Relaxed point defects in GeMg11Se8S4 (R-3m)

Each is one defect in a periodic cell, named by the atoms that it adds and removes. Nearby atoms may have rearranged, and its site needn't be the most stable one. Unless it was free, the lattice is the bulk crystal's, which may come from another functional.

One S vacancy (Ge3Mg33S11Se24, charge +2), relaxed in r2SCAN:
71
Lattice="-3.8057 -2.1972 -9.4621 7.6113 4.3944 -9.4621 0 -13.1832 0" pbc="T T T"
Mg 3.814 -6.599 -17.435
Mg 3.799 -0.267 -17.34
Se 3.803 -8.883 -15.964
Se 1.952 1.122 -15.93
Se 1.896 -5.514 -15.83
Se 3.803 -2.266 -15.774
Mg 1.88 -9.883 -14.197
Ge 3.806 -6.595 -14.195
Mg 1.907 -3.309 -14.197
Mg 3.802 -0.023 -14.194
Se 0.055 -4.429 -12.618
Se 3.826 -4.4 -12.565
Se 3.751 2.167 -12.644
Se -0.014 -10.951 -12.547
Se 1.883 -7.727 -12.54
Se 1.925 -1.133 -12.547
Se 5.671 -1.103 -12.539
Se 5.787 -7.736 -12.431
Mg -1.673 -3.424 -11.054
Mg 5.477 3.159 -11.058
Mg 3.804 -6.603 -10.957
Mg 0.012 0.007 -10.968
Mg -1.903 -9.857 -10.938
Mg 1.873 -9.9 -10.934
Mg 0.015 -6.603 -10.937
Mg 1.933 -3.316 -10.938
Mg 5.707 -3.28 -10.936
Mg 3.783 -0.022 -10.937
S -1.916 -12.126 -9.47
S -0.011 -8.775 -9.467
S 3.846 -8.8 -9.462
S -1.926 -5.457 -9.467
S 1.903 -5.495 -9.463
S 5.73 -5.536 -9.466
S -0.04 -2.19 -9.473
S 3.813 -2.214 -9.467
S 1.903 1.095 -9.465
S 5.72 1.135 -9.459
Mg 0.022 -10.968 -7.997
Mg -1.901 -7.711 -7.994
Mg 1.87 -7.677 -7.994
Mg -0.003 -4.385 -7.975
Mg 3.791 -4.385 -7.995
Mg 1.93 -1.093 -7.995
Mg 5.707 -1.137 -7.995
Mg 3.79 2.188 -7.965
Mg 5.475 -7.567 -7.876
Mg -1.67 -0.967 -7.874
Se -1.985 -3.255 -6.501
Se -1.867 -9.89 -6.393
Se 1.878 -9.86 -6.385
Se -0.018 -6.589 -6.367
Se 1.92 -3.268 -6.392
Se 3.82 -0.037 -6.385
Se 3.745 -6.558 -6.314
Se 0.052 0.03 -6.288
Mg 0.004 -10.966 -4.736
Mg -1.903 -7.693 -4.736
Mg 1.897 -7.684 -4.734
Ge -0.003 -4.394 -4.734
Mg 3.806 -4.396 -4.735
Mg -1.903 -1.102 -4.735
Mg 1.922 -1.108 -4.738
Ge 3.805 2.197 -4.736
Se -0.002 -8.724 -3.157
Se 1.909 -5.477 -3.101
Se 0.002 -2.108 -2.968
Se 1.854 1.067 -3.001
Mg 0.006 -10.723 -1.593
Mg -0.011 -4.391 -1.496
S 0.001 -6.593 -0.004

One S vacancy (Ge3Mg33S11Se24, charge -2, atomic moments summing to 0.6 μB), relaxed in r2SCAN:
71
Lattice="-3.8057 -2.1972 -9.4621 7.6113 4.3944 -9.4621 0 -13.1832 0" pbc="T T T"
Mg 3.815 -0.002 -17.487
Mg 3.802 -6.586 -17.442
Se 3.837 -8.839 -15.87
Se 1.876 -5.485 -15.842
Se 3.797 -2.198 -15.798
Se 1.944 1.108 -15.846
Mg 1.909 -9.889 -14.201
Ge 3.809 -6.594 -14.195
Mg 1.882 -3.293 -14.154
Mg 5.707 -3.298 -14.189
Mg 3.808 -0.002 -14.195
Ge 0.009 -0.021 -14.103
Se -0.008 -4.408 -12.566
Se 3.819 2.195 -12.592
Se 0.007 -10.977 -12.53
Se 1.873 -7.722 -12.544
Se 5.74 -7.703 -12.548
Se 3.778 -4.348 -12.521
Se 1.92 -1.117 -12.502
Se 5.672 -1.111 -12.544
Mg -1.905 -9.878 -10.924
Mg 1.915 -9.893 -10.923
Mg -0.004 -6.59 -10.917
Mg 3.814 -6.6 -10.948
Mg 5.712 -3.296 -10.923
Mg 3.801 -0.001 -10.903
Mg 5.709 3.29 -10.939
Mg -1.754 -3.22 -10.75
Mg 1.741 -3.224 -10.728
Mg 0.001 -0.196 -10.704
S -1.962 -11.974 -9.461
S 1.965 -11.99 -9.454
S 0.003 -8.79 -9.464
S 3.813 -8.799 -9.464
S 7.507 -8.786 -9.472
S -1.96 -5.591 -9.474
S 1.967 -5.607 -9.466
S 5.711 -5.495 -9.464
S 3.914 -2.204 -9.457
S 7.608 -2.191 -9.465
S 5.711 1.097 -9.464
Mg 0.003 -4.199 -8.225
Mg -1.737 -1.174 -8.2
Mg 1.757 -1.178 -8.18
Mg 0.008 -10.991 -8.011
Mg -1.911 -7.688 -8.005
Mg 1.91 -7.703 -8.003
Mg 5.709 -7.694 -8.005
Mg 3.804 -4.402 -8.02
Mg 5.712 -1.096 -7.988
Mg 3.812 2.192 -7.944
Se 0.012 -13.172 -6.362
Se -1.869 -9.859 -6.384
Se 1.876 -9.861 -6.382
Se -0.004 -6.604 -6.398
Se 3.821 -6.594 -6.35
Se -1.915 -3.282 -6.426
Se 1.924 -3.284 -6.423
Se 3.785 -0.058 -6.388
Ge -0.004 -4.377 -4.826
Mg -1.877 -1.105 -4.775
Mg 0.013 -10.987 -4.732
Mg 1.905 -7.692 -4.733
Mg 3.797 -4.397 -4.734
Mg 1.905 -1.1 -4.733
Se -0.01 -8.789 -3.115
Se 1.934 -5.523 -3.084
Se 0.024 -2.143 -3.077
Se 1.886 1.084 -3.043
Mg -0.002 -4.392 -1.522
Mg 0.005 -10.982 -1.446

One S vacancy (Ge3Mg33S11Se24, charge -1, atomic moments summing to 0.3 μB), relaxed in r2SCAN:
71
Lattice="-3.8057 -2.1972 -9.4621 7.6113 4.3944 -9.4621 0 -13.1832 0" pbc="T T T"
Mg 3.8 -0.016 -17.471
Mg 3.818 -6.616 -17.437
Se 3.824 -8.84 -15.865
Se 1.931 1.111 -15.854
Se 1.876 -5.485 -15.84
Se 3.794 -2.207 -15.809
Mg 1.908 -9.887 -14.199
Ge 3.808 -6.596 -14.196
Mg 1.89 -3.298 -14.177
Mg 5.707 -3.297 -14.193
Ge 0.005 -0.009 -14.162
Mg 3.809 -0.004 -14.195
Se 1.953 -1.096 -12.558
Se 3.817 2.201 -12.581
Se 0.014 -10.97 -12.532
Se 1.862 -7.702 -12.541
Se 5.742 -7.698 -12.549
Se -0.004 -4.37 -12.539
Se 3.792 -4.351 -12.526
Se 5.69 -1.115 -12.536
Mg 3.797 -6.572 -10.952
Mg -1.89 -9.912 -10.928
Mg 1.917 -9.875 -10.927
Mg 5.697 -9.884 -10.937
Mg -0.016 -6.578 -10.923
Mg 5.732 -3.302 -10.925
Mg 3.818 0.009 -10.919
Mg -1.844 -3.269 -10.793
Mg 1.832 -3.169 -10.822
Mg 0.085 -0.121 -10.835
S -1.873 -12.125 -9.462
S 1.96 -12.001 -9.469
S -3.781 -8.825 -9.46
S 0.001 -8.79 -9.464
S 3.788 -8.757 -9.467
S 7.513 -8.788 -9.456
S -1.954 -5.582 -9.461
S 1.878 -5.456 -9.464
S 5.71 -5.494 -9.465
S 3.908 -2.203 -9.471
S 5.71 1.098 -9.464
Mg -0.084 -4.273 -8.095
Mg -1.828 -1.228 -8.105
Mg 1.849 -1.131 -8.135
Mg 0.022 -11.003 -8.006
Mg 3.808 -10.977 -7.961
Mg -1.913 -7.703 -7.999
Mg 1.895 -7.671 -8.002
Mg 5.689 -7.686 -8.003
Mg 3.805 -4.381 -8.009
Mg 5.724 -1.106 -7.993
Se -1.858 -9.879 -6.387
Se 1.871 -9.865 -6.38
Se -0.003 -6.611 -6.395
Se 3.807 -6.577 -6.352
Se -1.951 -3.298 -6.37
Se 1.903 -3.269 -6.437
Se 0.009 -0.027 -6.389
Se 3.791 -0.048 -6.4
Ge -0.003 -4.387 -4.767
Mg 0.019 -11.005 -4.732
Mg 1.906 -7.694 -4.732
Mg 3.791 -4.378 -4.734
Mg -1.887 -1.098 -4.749
Mg 1.906 -1.102 -4.733
Se -0.001 -8.805 -3.114
Se 1.937 -5.519 -3.085
Se 0.019 -2.151 -3.066
Se 1.905 1.065 -3.03
Mg 0.006 -11.002 -1.455
Mg 0.002 -4.406 -1.503

One S vacancy (Ge3Mg33S11Se24, charge -3, atomic moments summing to 0.3 μB), loosely relaxed in r2SCAN:
71
Lattice="-3.8057 -2.1972 -9.4621 7.6113 4.3944 -9.4621 0 -13.1832 0" pbc="T T T"
Mg 3.806 0.004 -17.499
Mg 3.813 -6.607 -17.446
Se 3.828 -8.836 -15.86
Se 1.936 1.118 -15.856
Se 1.87 -5.493 -15.835
Se 3.804 -2.207 -15.792
Mg 1.904 -9.876 -14.207
Ge 3.809 -6.591 -14.194
Mg 3.806 0.001 -14.195
Mg 1.883 -3.299 -14.146
Ge 0.022 -0.007 -14.07
Se 0.011 -10.957 -12.557
Se 3.819 -10.976 -12.597
Se 5.743 -7.699 -12.556
Se -0.009 -4.403 -12.568
Se 1.878 -7.705 -12.544
Se 3.786 -4.346 -12.53
Se 1.947 -1.094 -12.545
Se 5.673 -1.123 -12.535
Mg -1.884 -9.891 -10.92
Mg 1.911 -9.876 -10.93
Mg 5.69 -9.891 -10.944
Mg -0.012 -6.576 -10.911
Mg 3.804 -6.577 -10.945
Mg 5.739 -3.308 -10.925
Mg 3.806 -0.004 -10.891
Mg -1.77 -3.207 -10.697
Mg 1.719 -3.12 -10.661
Mg 0.077 -0.356 -10.596
S -1.949 -11.989 -9.464
S 1.994 -11.931 -9.464
S -3.785 -8.805 -9.46
S 0.005 -8.791 -9.464
S 3.786 -8.774 -9.468
S 7.407 -8.776 -9.468
S -1.992 -5.649 -9.461
S 1.953 -5.594 -9.466
S 5.711 -5.496 -9.461
S 4.015 -2.211 -9.461
S 5.712 1.095 -9.464
Mg -0.07 -4.038 -8.335
Mg -1.716 -1.278 -8.267
Mg 1.772 -1.19 -8.233
Mg 0.014 -11.005 -8.016
Mg -1.907 -7.709 -8
Mg 1.888 -7.686 -8.004
Mg 5.683 -7.685 -8.003
Mg 3.793 -4.386 -8.033
Mg 5.732 -1.099 -7.98
Mg 3.811 2.198 -7.936
Se -1.873 -9.878 -6.383
Se 1.871 -9.855 -6.381
Se -0.015 -6.623 -6.371
Se 3.806 -6.583 -6.356
Se -1.94 -3.31 -6.383
Se 1.904 -3.282 -6.442
Se 3.795 -0.058 -6.381
Se 0.013 0.005 -6.361
Ge -0.014 -4.393 -4.859
Mg -1.878 -1.101 -4.785
Mg 0.026 -10.998 -4.733
Mg -1.897 -7.71 -4.719
Mg 1.904 -7.69 -4.735
Mg 3.783 -4.388 -4.733
Mg 1.904 -1.099 -4.732
Se 0.011 -8.803 -3.109
Se 1.941 -5.529 -3.085
Se 0.013 -2.143 -3.084
Se 1.908 1.086 -3.023
Mg 0.001 -4.4 -1.533
Mg 0.015 -10.998 -1.434

One Se vacancy (Ge3Mg33S12Se23, charge +2), relaxed in r2SCAN:
71
Lattice="-3.8057 -2.1972 -9.4621 7.6113 4.3944 -9.4621 0 -13.1832 0" pbc="T T T"
S 3.804 -4.425 -18.919
Mg 3.854 -6.596 -17.476
Mg 3.793 -0.045 -17.462
Se 3.807 -8.834 -15.865
Se 3.797 -2.22 -15.793
Se 1.944 1.111 -15.85
Se 1.989 -5.556 -15.702
Ge 3.834 -6.612 -14.269
Mg 1.89 -9.869 -14.2
Mg 5.688 -3.296 -14.181
Ge 0.04 0.011 -14.211
Mg 3.813 -0.015 -14.194
Mg 1.901 -3.279 -14.146
Se 0.003 -10.945 -12.55
Se 3.849 -10.908 -12.593
Se -0.018 -4.38 -12.555
Se 1.884 -7.686 -12.524
Se 3.799 -4.39 -12.508
Se 1.939 -1.095 -12.524
Se 5.676 -1.113 -12.525
Mg 0.015 -13.17 -10.968
Mg -1.891 -9.874 -10.928
Mg 1.894 -9.871 -10.932
Mg -0.042 -6.577 -10.929
Mg -1.915 -3.291 -10.926
Mg 1.889 -3.275 -10.907
Mg 5.692 -3.293 -10.918
Mg 3.81 -0.019 -10.911
Mg 3.592 -6.469 -10.847
Mg 5.697 3.11 -10.806
S 3.853 -8.742 -9.569
S 0.004 -8.76 -9.463
S 7.552 -8.746 -9.54
S -1.935 -5.492 -9.477
S 5.707 -5.536 -9.524
S -0.009 -2.163 -9.46
S 1.927 1.102 -9.46
S -1.846 -12.056 -9.433
S 1.84 -5.458 -9.413
S 3.834 -2.231 -9.403
S 5.703 1.045 -9.423
Mg 0.039 -10.962 -8.029
Mg -1.914 -7.672 -7.996
Mg 1.898 -7.653 -8.001
Mg 5.687 -7.688 -8.018
Mg -0.014 -4.384 -7.975
Mg 3.8 -4.419 -7.972
Mg -1.884 -1.093 -8.023
Mg 1.898 -1.092 -7.98
Mg 5.744 -1.125 -7.96
Mg 3.824 2.162 -7.977
Se 1.945 -9.835 -6.463
Se -1.949 -3.327 -6.47
Se -1.847 -9.861 -6.385
Se -0.002 -6.628 -6.352
Se 3.814 -6.573 -6.359
Se 1.939 -3.273 -6.375
Se 3.811 -0.058 -6.366
Se -0.04 -13.14 -6.267
Mg 0.205 -10.858 -4.875
Mg -1.907 -1.322 -4.879
Mg 1.92 -7.684 -4.738
Ge 0.004 -4.428 -4.749
Mg 3.777 -4.398 -4.696
Mg 1.894 -1.095 -4.719
Se 1.786 -12.073 -3.074
Se -0.04 -8.866 -3.117
Se 1.897 -5.514 -3.086
Se -0.072 -2.078 -3.077
Mg -0.007 -4.395 -1.5
Mg 0.16 -10.878 -1.34

One Se vacancy (Ge3Mg33S12Se23, charge -2), relaxed in r2SCAN:
71
Lattice="-3.8057 -2.1972 -9.4621 7.6113 4.3944 -9.4621 0 -13.1832 0" pbc="T T T"
Mg 3.768 0.014 -17.499
Mg 3.762 -6.579 -17.199
Se 1.9 -12.071 -15.852
Se 3.776 -8.836 -15.899
Se 1.841 -5.437 -15.862
Se 3.78 -2.183 -15.829
Mg 5.62 -9.822 -14.273
Mg 1.936 -9.8 -14.209
Mg 0.116 -6.576 -14.194
Mg 1.947 -3.383 -14.199
Mg 5.647 -3.362 -14.212
Mg 3.766 -0.014 -14.216
Se -0.027 -10.931 -12.567
Ge 5.866 -7.776 -12.644
Se -0.014 -4.385 -12.592
Se 1.889 -1.147 -12.566
Se 5.651 -1.092 -12.558
Se 3.732 2.142 -12.601
Se 1.973 -7.693 -12.532
Se 3.846 -4.422 -12.529
Mg -0.057 -13.164 -10.97
Mg 5.536 -9.876 -10.974
Mg 1.862 -9.832 -10.974
Mg 0.071 -6.604 -10.974
Mg 3.896 -6.617 -10.983
Mg -1.937 -3.293 -10.953
Mg 1.94 -3.334 -10.975
Mg 5.656 -3.278 -10.957
Mg 3.75 0.011 -10.961
Mg -1.943 -9.848 -10.942
S -1.949 -12.06 -9.513
S 1.864 -12.049 -9.502
S -0.019 -8.759 -9.49
S 7.558 -8.8 -9.516
S -1.927 -5.487 -9.486
S 1.894 -5.474 -9.46
S -0.047 -2.202 -9.517
S 7.569 -2.153 -9.491
S 3.746 -2.145 -9.481
S 5.66 1.114 -9.481
S 3.756 -8.784 -9.408
S 5.682 -5.419 -9.412
Mg -1.98 -14.255 -8.04
Mg 3.759 -10.979 -7.977
Mg -0.068 -10.949 -8.021
Mg -1.926 -7.702 -8.011
Mg 1.883 -7.663 -7.997
Mg 5.731 -7.672 -8.002
Mg -0.019 -4.377 -8.012
Mg 3.814 -4.333 -7.977
Mg 1.848 -1.072 -8.043
Mg 5.668 -1.118 -7.993
Se -1.894 -9.83 -6.452
Se 0.003 -0.004 -6.48
Se 1.839 -9.854 -6.382
Se -0.02 -6.594 -6.4
Se -1.957 -3.277 -6.409
Se 1.9 -3.261 -6.403
Se 3.771 -0.013 -6.395
Se 3.795 -6.565 -6.348
Ge 3.761 -10.983 -4.75
Mg -0.106 -10.928 -4.806
Ge -0.019 -4.361 -4.764
Mg 1.85 -1.071 -4.78
Mg 1.901 -7.639 -4.742
Se 1.794 -12.091 -3.107
Se 0.008 -8.677 -3.143
Se 1.957 -5.459 -3.099
Se -0.046 -2.125 -3.11
Mg -0.115 -10.807 -1.508
Mg -0.026 -4.383 -1.505

One Se vacancy (Ge3Mg33S12Se23, charge +1, atomic moments summing to 0.4 μB), relaxed in r2SCAN:
71
Lattice="-3.8057 -2.1972 -9.4621 7.6113 4.3944 -9.4621 0 -13.1832 0" pbc="T T T"
Mg 3.786 -0.034 -17.457
Mg 3.796 -6.56 -17.341
Se 1.918 -12.068 -15.85
Se 3.824 -8.827 -15.842
Se 1.892 -5.505 -15.846
Se 3.805 -2.206 -15.806
Mg 1.893 -9.861 -14.202
Mg 0.057 -6.567 -14.211
Mg 1.915 -3.362 -14.206
Mg 5.684 -3.3 -14.192
Mg 3.805 -0.013 -14.199
Ge 4.256 -6.851 -13.922
Se 3.836 -10.928 -12.586
Se -0.024 -4.379 -12.565
Se 1.929 -1.12 -12.553
Se -0.004 -10.94 -12.54
Se 1.928 -7.691 -12.538
Se 3.824 -4.416 -12.54
Se 5.67 -1.114 -12.529
Mg 0.001 -13.169 -10.97
Mg -1.908 -9.862 -10.926
Mg 1.894 -9.857 -10.941
Mg -0.01 -6.574 -10.936
Mg 3.655 -6.499 -10.862
Mg -1.926 -3.28 -10.935
Mg 1.892 -3.288 -10.936
Mg 5.688 -3.301 -10.925
Mg 3.79 -0.014 -10.927
Mg 5.683 3.127 -10.821
S 1.906 -12.068 -9.468
S -0.002 -8.761 -9.459
S 3.843 -8.755 -9.535
S 7.539 -8.745 -9.532
S -1.934 -5.481 -9.48
S 5.702 -5.543 -9.524
S -0.026 -2.166 -9.473
S 3.786 -2.203 -9.469
S -1.875 -12.044 -9.421
S 1.865 -5.459 -9.431
S 5.698 1.046 -9.432
Mg -1.899 -14.272 -8.01
Mg 0.021 -10.961 -8.007
Mg -1.925 -7.678 -7.997
Mg 1.894 -7.652 -7.999
Mg 5.69 -7.679 -8.005
Mg -0.012 -4.378 -7.984
Mg 3.828 -4.354 -7.968
Mg 5.699 -1.172 -7.961
Mg 1.892 -1.09 -7.997
Mg 3.81 2.165 -7.98
Se -1.849 -9.881 -6.36
Se 1.932 -9.835 -6.44
Se -0.011 -6.613 -6.358
Se 3.808 -6.585 -6.369
Se -1.947 -3.316 -6.445
Se 1.912 -3.265 -6.383
Se 3.791 -0.037 -6.37
Se -0.034 -13.155 -6.302
Mg 0.125 -10.893 -4.847
Ge 0.011 -4.413 -4.76
Mg -1.924 -1.235 -4.846
Ge 3.825 2.196 -4.764
Mg 1.917 -7.678 -4.737
Mg 1.888 -1.088 -4.731
Se 1.773 -12.069 -3.071
Se -0.032 -8.842 -3.12
Se 1.936 -5.492 -3.099
Se -0.072 -2.076 -3.081
Mg -0.007 -4.404 -1.505
Mg 0.13 -10.867 -1.349
S -0.002 -6.608 -0.007

One Se vacancy (Ge3Mg33S12Se23, charge -1, atomic moments summing to 0.5 μB), relaxed in r2SCAN:
71
Lattice="-3.8057 -2.1972 -9.4621 7.6113 4.3944 -9.4621 0 -13.1832 0" pbc="T T T"
Mg 3.766 -0.018 -17.478
Mg 3.764 -6.573 -17.193
Se 3.792 -8.832 -15.887
Se 1.838 -5.447 -15.859
Se 1.897 -12.068 -15.814
Se 3.784 -2.191 -15.824
Mg 1.94 -9.782 -14.194
Mg 0.099 -6.572 -14.197
Mg 1.938 -3.381 -14.204
Mg 5.636 -3.378 -14.21
Mg 3.778 -0.008 -14.202
Ge 5.854 -7.763 -12.694
Se 3.797 -10.957 -12.592
Se -0.027 -10.927 -12.566
Se -0.038 -4.376 -12.597
Se 1.899 -1.127 -12.565
Se 5.65 -1.095 -12.556
Se 1.972 -7.682 -12.53
Se 3.842 -4.434 -12.532
Mg -0.05 -13.152 -10.986
Mg 1.868 -9.815 -10.972
Mg 0.051 -6.603 -10.975
Mg -1.949 -3.286 -10.957
Mg 1.935 -3.321 -10.98
Mg 5.648 -3.291 -10.953
Mg 3.761 0.024 -10.96
Mg -1.957 -9.857 -10.944
Mg 3.816 -6.576 -10.939
Mg 5.597 -9.906 -10.847
S -1.925 -12.055 -9.502
S 1.879 -12.038 -9.516
S 7.559 -8.799 -9.471
S -0.017 -8.747 -9.485
S -1.939 -5.484 -9.496
S 1.877 -5.463 -9.454
S -0.052 -2.19 -9.536
S 7.567 -2.174 -9.491
S 3.748 -2.149 -9.486
S 5.671 1.096 -9.462
S 3.777 -8.772 -9.413
S 5.678 -5.453 -9.42
Mg -1.965 -14.255 -8.055
Mg -0.052 -10.932 -8.054
Mg 1.864 -1.073 -8.059
Mg 3.764 -10.99 -7.988
Mg -1.934 -7.703 -8.014
Mg 5.713 -7.662 -7.968
Mg 1.885 -7.638 -7.997
Mg -0.019 -4.37 -8.029
Mg 3.809 -4.331 -7.972
Mg 5.667 -1.138 -7.984
Se -1.884 -9.838 -6.458
Se 0.01 -0.004 -6.506
Se 1.869 -9.836 -6.411
Se -0.026 -6.587 -6.37
Se -1.956 -3.303 -6.434
Se 1.891 -3.257 -6.408
Se 3.769 -0.009 -6.391
Se 3.792 -6.563 -6.337
Mg -1.95 -14.28 -4.919
Mg -0.044 -10.943 -4.921
Ge 3.785 -10.967 -4.774
Ge -0.022 -4.39 -4.792
Mg 1.847 -1.068 -4.789
Mg 1.892 -7.655 -4.733
Se 1.701 -12.076 -3.111
Se -0.037 -8.777 -3.141
Se 1.93 -5.467 -3.095
Se -0.104 -2.038 -3.115
Mg -0.035 -4.399 -1.507
Mg -0.052 -10.851 -1.376

One Se vacancy (Ge3Mg33S12Se23, charge -3, atomic moments summing to 0.5 μB), relaxed in r2SCAN:
71
Lattice="-3.8057 -2.1972 -9.4621 7.6113 4.3944 -9.4621 0 -13.1832 0" pbc="T T T"
Mg 3.787 0.023 -17.488
Mg 3.74 -6.589 -17.206
Se 1.908 -12.064 -15.869
Se 3.765 -8.841 -15.912
Se 1.832 -5.424 -15.86
Se 3.779 -2.172 -15.836
Mg 1.934 -9.795 -14.22
Mg 5.634 -9.742 -14.215
Mg 0.097 -6.582 -14.198
Mg 1.937 -3.362 -14.197
Mg 5.642 -3.37 -14.216
Mg 3.771 0.01 -14.216
Se -0.027 -10.935 -12.564
Ge 5.778 -7.721 -12.607
Se -0.02 -4.386 -12.594
Se 1.894 -1.119 -12.566
Se 5.65 -1.094 -12.561
Se 3.731 2.155 -12.597
Se 1.889 -7.698 -12.543
Se 3.805 -4.34 -12.533
Mg 3.906 -6.617 -11.153
Mg -0.05 -13.163 -10.956
Mg 1.874 -9.827 -10.973
Mg 5.608 -9.794 -11.022
Mg 0.054 -6.609 -10.971
Mg -1.927 -3.295 -10.955
Mg 1.925 -3.315 -10.97
Mg 5.66 -3.289 -10.952
Mg 3.765 0.034 -10.957
Mg -1.951 -9.875 -10.941
S -1.951 -12.077 -9.513
S 1.866 -12.053 -9.498
S -0.024 -8.777 -9.494
S -1.911 -5.498 -9.481
S 1.897 -5.476 -9.468
S -0.023 -2.207 -9.504
S 7.575 -2.151 -9.491
S 3.748 -2.13 -9.483
S 5.67 1.127 -9.486
S 3.749 -8.796 -9.41
S 5.689 -5.411 -9.416
Mg -1.98 -14.266 -8.016
Mg -0.074 -10.952 -8.009
Mg 3.761 -10.954 -7.973
Mg -1.915 -7.714 -8.009
Mg 1.89 -7.68 -8.009
Mg 5.726 -7.67 -8.028
Mg -0.01 -4.389 -7.995
Mg 3.823 -4.345 -7.994
Mg 1.862 -1.071 -8.035
Mg 5.67 -1.108 -8.003
Se -1.908 -9.835 -6.459
Se 0.006 -0.009 -6.472
Se 1.815 -9.867 -6.368
Se -0.015 -6.61 -6.415
Se 3.779 -6.57 -6.356
Se -1.945 -3.263 -6.384
Se 1.916 -3.266 -6.402
Se 3.782 -0.008 -6.397
Mg -0.163 -10.985 -4.751
Mg 1.858 -1.071 -4.767
Ge 3.759 -10.982 -4.721
Mg 1.885 -7.659 -4.746
Ge -0.017 -4.357 -4.727
Se 1.873 -12.094 -3.104
Se -0.004 -8.686 -3.14
Se 1.939 -5.481 -3.094
Se -0.006 -2.183 -3.112
Mg -0.136 -10.91 -1.555
Mg -0.024 -4.385 -1.495
S 0.005 -0.039 -0.018

One Mg vacancy (Ge3Mg32S12Se24, charge -2), relaxed in r2SCAN:
71
Lattice="-3.8057 -2.1972 -9.4621 7.6113 4.3944 -9.4621 0 -13.1832 0" pbc="T T T"
S 3.794 2.188 -18.907
Mg 3.732 -0.034 -17.465
Mg 3.815 -6.598 -17.448
Se 1.882 -5.469 -15.852
Se 3.797 -8.834 -15.847
Se 3.815 -2.204 -15.811
Se 1.978 1.138 -15.8
Mg 1.901 -9.918 -14.168
Mg 0.005 -6.59 -14.193
Ge 3.81 -6.604 -14.196
Mg 1.878 -3.283 -14.182
Mg 3.782 0.01 -14.167
Se 1.871 -7.705 -12.553
Se 5.748 -7.711 -12.556
Se 5.684 -1.126 -12.554
Se -0.001 -10.913 -12.537
Se 0.003 -4.411 -12.548
Se 3.814 -4.376 -12.538
Se 1.966 -1.141 -12.54
Se 3.822 2.206 -12.538
Mg 0.029 0.015 -11.091
Mg 3.812 -6.599 -10.951
Mg -1.875 -9.898 -10.925
Mg 1.931 -9.924 -10.861
Mg 0.009 -6.586 -10.917
Mg -1.912 -3.285 -10.922
Mg 1.911 -3.272 -10.924
Mg 5.72 -3.296 -10.915
Mg 3.791 0.038 -10.863
Mg 5.656 3.261 -10.846
S 1.778 1.022 -9.553
S -1.925 -12.089 -9.455
S -3.781 -8.806 -9.459
S 0.007 -8.773 -9.453
S 3.802 -8.662 -9.536
S -1.882 -5.494 -9.451
S 1.903 -5.469 -9.456
S 5.721 -5.481 -9.453
S -0.014 -2.218 -9.458
S 3.825 -2.202 -9.451
S 5.818 1.026 -9.535
Mg 0.074 -11.026 -8.018
Mg -1.901 -7.687 -7.997
Mg 1.966 -7.739 -8.004
Mg 5.644 -7.742 -8.002
Mg 0.002 -4.384 -7.985
Mg 3.814 -4.4 -7.998
Mg -1.888 -1.094 -8.001
Mg 1.905 -1.02 -8.018
Mg 5.703 -1.027 -8.004
Se -1.861 -9.878 -6.399
Se 0.015 -6.625 -6.391
Se -1.945 -3.286 -6.385
Se 1.94 -3.271 -6.399
Se 1.829 -9.855 -6.344
Se 3.805 -6.582 -6.349
Se 3.8 -0.087 -6.345
Se 0 -0.001 -6.348
Ge 3.803 2.195 -5.118
Mg 0.024 -10.971 -4.718
Mg -1.896 -7.692 -4.733
Mg 1.905 -7.725 -4.72
Ge -0.005 -4.387 -4.734
Mg -1.898 -1.1 -4.72
Mg 1.929 -1.091 -4.719
Se -0.013 -8.78 -3.084
Se 1.925 -5.501 -3.077
Se 0.005 -2.158 -3.094
Se 1.867 1.073 -3.052
Mg 0.01 -11.004 -1.461
Mg 0 -4.389 -1.488

One Mg vacancy (Ge3Mg32S12Se24, charge -1, atomic moments summing to 0.6 μB), relaxed in r2SCAN:
71
Lattice="-3.8057 -2.1972 -9.4621 7.6113 4.3944 -9.4621 0 -13.1832 0" pbc="T T T"
Mg 3.752 -0.055 -17.476
Mg 3.814 -6.594 -17.447
Se 1.868 -5.451 -15.857
Se 3.791 -8.84 -15.847
Se 3.82 -2.202 -15.811
Se 1.954 1.123 -15.75
Mg 1.91 -9.887 -14.159
Mg 0.004 -6.587 -14.192
Ge 3.809 -6.6 -14.185
Mg 1.9 -3.307 -14.175
Mg 3.814 0.002 -14.156
Mg 5.712 3.293 -14.18
Se -0.006 -10.974 -12.615
Se 5.746 -7.71 -12.556
Se 1.91 -1.116 -12.615
Se 1.87 -7.71 -12.548
Se -0.001 -4.416 -12.545
Se 3.808 -4.365 -12.535
Se 5.681 -1.125 -12.548
Se 3.825 2.208 -12.534
Mg 0.013 0.006 -11.053
Mg -1.884 -9.915 -10.928
Mg 1.952 -9.931 -10.859
Mg 0.014 -6.587 -10.912
Mg 3.81 -6.595 -10.938
Mg -1.905 -3.292 -10.925
Mg 1.892 -3.273 -10.929
Mg 5.721 -3.292 -10.911
Mg 3.797 0.06 -10.86
Mg 5.654 3.26 -10.839
S 1.779 1.022 -9.556
S -1.927 -12.098 -9.468
S -3.78 -8.808 -9.459
S 0.025 -8.808 -9.459
S 3.807 -8.663 -9.522
S -1.874 -5.504 -9.451
S 1.901 -5.466 -9.456
S 5.718 -5.47 -9.451
S -0.019 -2.216 -9.47
S 3.803 -2.168 -9.459
S 5.82 1.031 -9.52
S 7.598 4.385 -9.447
Mg 0.065 -11.047 -8.027
Mg -1.9 -7.696 -8.002
Mg 1.983 -7.721 -8.015
Mg 5.635 -7.715 -8.012
Mg 0.004 -4.389 -7.985
Mg 3.806 -4.393 -8.004
Mg -1.894 -1.098 -8.004
Mg 1.884 -1.017 -8.025
Mg 5.725 -1.021 -8.014
Se -1.843 -9.883 -6.402
Se 0.024 -6.646 -6.395
Se -1.954 -3.289 -6.384
Se 1.942 -3.254 -6.402
Se -0.003 -0.002 -6.353
Se 1.866 -9.873 -6.287
Se 3.809 -6.578 -6.349
Se 3.803 -0.042 -6.286
Ge 3.821 2.205 -5.155
Mg 0 -10.981 -4.707
Mg -1.896 -7.695 -4.732
Mg 1.895 -7.694 -4.713
Ge -0.004 -4.389 -4.722
Mg 1.908 -1.107 -4.709
Se -0.018 -8.78 -3.082
Se 1.931 -5.512 -3.073
Se 0.007 -2.16 -3.094
Se 1.896 1.089 -3.106
Mg 0.006 -10.994 -1.465
Mg 0.002 -4.392 -1.476
